Relaxed structures: Hf5Ga2C3

One point defect at a time was put into Hf5Ga2C3: C vacancy (site 1 of 2); Ga vacancy. The perfect cell has 30 atoms. Its lattice was held, and the atoms relaxed.

Hf5Ga2C3 (C2/m), relaxed in r2SCAN:
{"group": "C2/m", "cell": {"a": 5.693, "b": 3.287, "c": 16.667, "beta": 96.54}, "sites": [["C", "2d", 0, 0.5, 0.5], ["C", "4i", 0.1388, 0.5, 0.9162], ["Ga", "4i", 0.0968, 0, 0.2903], ["Hf", "2a", 0, 0, 0], ["Hf", "4i", 0.1917, 0, 0.5753], ["Hf", "4i", 0.218, 0.5, 0.1544]]}

Hf5Ga2C3 (C2/m), relaxed in PBEsol:
{"group": "C2/m", "cell": {"a": 5.65, "b": 3.262, "c": 16.611, "beta": 96.51}, "sites": [["C", "2d", 0, 0.5, 0.5], ["C", "4i", 0.1389, 0.5, 0.9166], ["Ga", "4i", 0.0967, 0, 0.2901], ["Hf", "2a", 0, 0, 0], ["Hf", "4i", 0.1916, 0, 0.5751], ["Hf", "4i", 0.2179, 0.5, 0.154]]}

A neutral C vacancy (site 1 of 2) in Hf5Ga2C3 (C2/m), 30-atom cell, relaxed in r2SCAN:
{"group": "C2/m", "cell": {"a": 5.693, "b": 9.86, "c": 16.667, "beta": 96.54}, "sites": [["C", "4h", 0, 0.1666, 0.5], ["C", "4i", 0.1386, 0.5, 0.9161], ["C", "8j", 0.1387, 0.1666, 0.9162], ["Ga", "4i", 0.0958, 0, 0.29], ["Ga", "8j", 0.0971, 0.3324, 0.29], ["Hf", "2a", 0, 0, 0], ["Hf", "4g", 0, 0.3332, 0], ["Hf", "4i", 0.1797, 0, 0.5767], ["Hf", "4i", 0.218, 0.5, 0.1544], ["Hf", "8j", 0.1982, 0.3271, 0.5765], ["Hf", "8j", 0.2183, 0.1666, 0.1544]]}

A neutral C vacancy (site 1 of 2) in Hf5Ga2C3 (C2/m), 30-atom cell, relaxed in PBEsol:
{"group": "C2/m", "cell": {"a": 5.65, "b": 9.786, "c": 16.611, "beta": 96.51}, "sites": [["C", "4h", 0, 0.1667, 0.5], ["C", "4i", 0.1389, 0.5, 0.9165], ["C", "8j", 0.1388, 0.1667, 0.9166], ["Ga", "4i", 0.0942, 0, 0.2899], ["Ga", "8j", 0.0977, 0.3331, 0.29], ["Hf", "2a", 0, 0, 0], ["Hf", "4g", 0, 0.3332, 0], ["Hf", "4i", 0.181, 0, 0.5762], ["Hf", "4i", 0.2179, 0.5, 0.154], ["Hf", "8j", 0.1978, 0.3276, 0.5763], ["Hf", "8j", 0.2181, 0.1666, 0.1541]]}

A neutral Ga vacancy in Hf5Ga2C3 (C2/m), 30-atom cell, relaxed in r2SCAN:
29
Lattice="4.9299 -2.8463 0 4.9299 2.8463 0 -1.6433 0.9488 16.5585" pbc="T T T"
Hf 0 0 0.037
Hf 3.286 0.001 0.024
Hf 6.572 0 0.024
C 1.647 -0.951 1.437
C 4.93 -0.942 1.437
C 3.281 1.894 1.437
Hf 3.257 -1.88 2.593
Hf 4.929 0.915 2.594
Hf 1.672 0.966 2.594
Ga 3.286 -0.005 4.799
Ga 6.578 0.003 4.799
Hf 3.252 -1.877 6.992
Hf 4.93 0.907 6.991
Hf 1.679 0.969 6.991
C 1.65 -0.952 8.222
C 4.931 -0.942 8.221
C 3.281 1.893 8.221
Hf 0.001 0 9.461
Hf 3.287 0 9.497
Hf 6.574 0 9.497
Ga 3.288 -1.899 11.74
Ga 1.641 0.947 11.74
Ga 4.93 0.951 11.74
Hf -0.001 0.001 14.024
Hf 3.286 0 14.019
Hf 6.573 0.001 14.019
C 1.645 -0.95 15.196
C 4.928 -0.949 15.196
C 3.286 1.899 15.196

A neutral Ga vacancy in Hf5Ga2C3 (C2/m), 30-atom cell, relaxed in PBEsol:
29
Lattice="4.893 -2.825 0 4.893 2.825 0 -1.631 0.9417 16.5041" pbc="T T T"
Hf -0.001 0 0.035
Hf 3.261 0.001 0.025
Hf 6.523 0 0.025
C 1.635 -0.944 1.423
C 4.893 -0.935 1.423
C 3.256 1.88 1.423
Hf 3.236 -1.869 2.579
Hf 4.892 0.914 2.58
Hf 1.655 0.957 2.58
Ga 3.262 -0.005 4.78
Ga 6.528 0.003 4.78
Hf 3.232 -1.866 6.969
Hf 4.894 0.906 6.969
Hf 1.662 0.959 6.969
C 1.637 -0.945 8.198
C 4.894 -0.936 8.198
C 3.257 1.88 8.198
Hf 0.001 0 9.431
Hf 3.263 0 9.461
Hf 6.525 0 9.461
Ga 3.262 -1.883 11.704
Ga 1.631 0.941 11.705
Ga 4.893 0.942 11.705
Hf -0.001 0.001 13.983
Hf 3.262 0 13.98
Hf 6.524 0.001 13.98
C 1.632 -0.942 15.152
C 4.891 -0.942 15.152
C 3.261 1.885 15.152
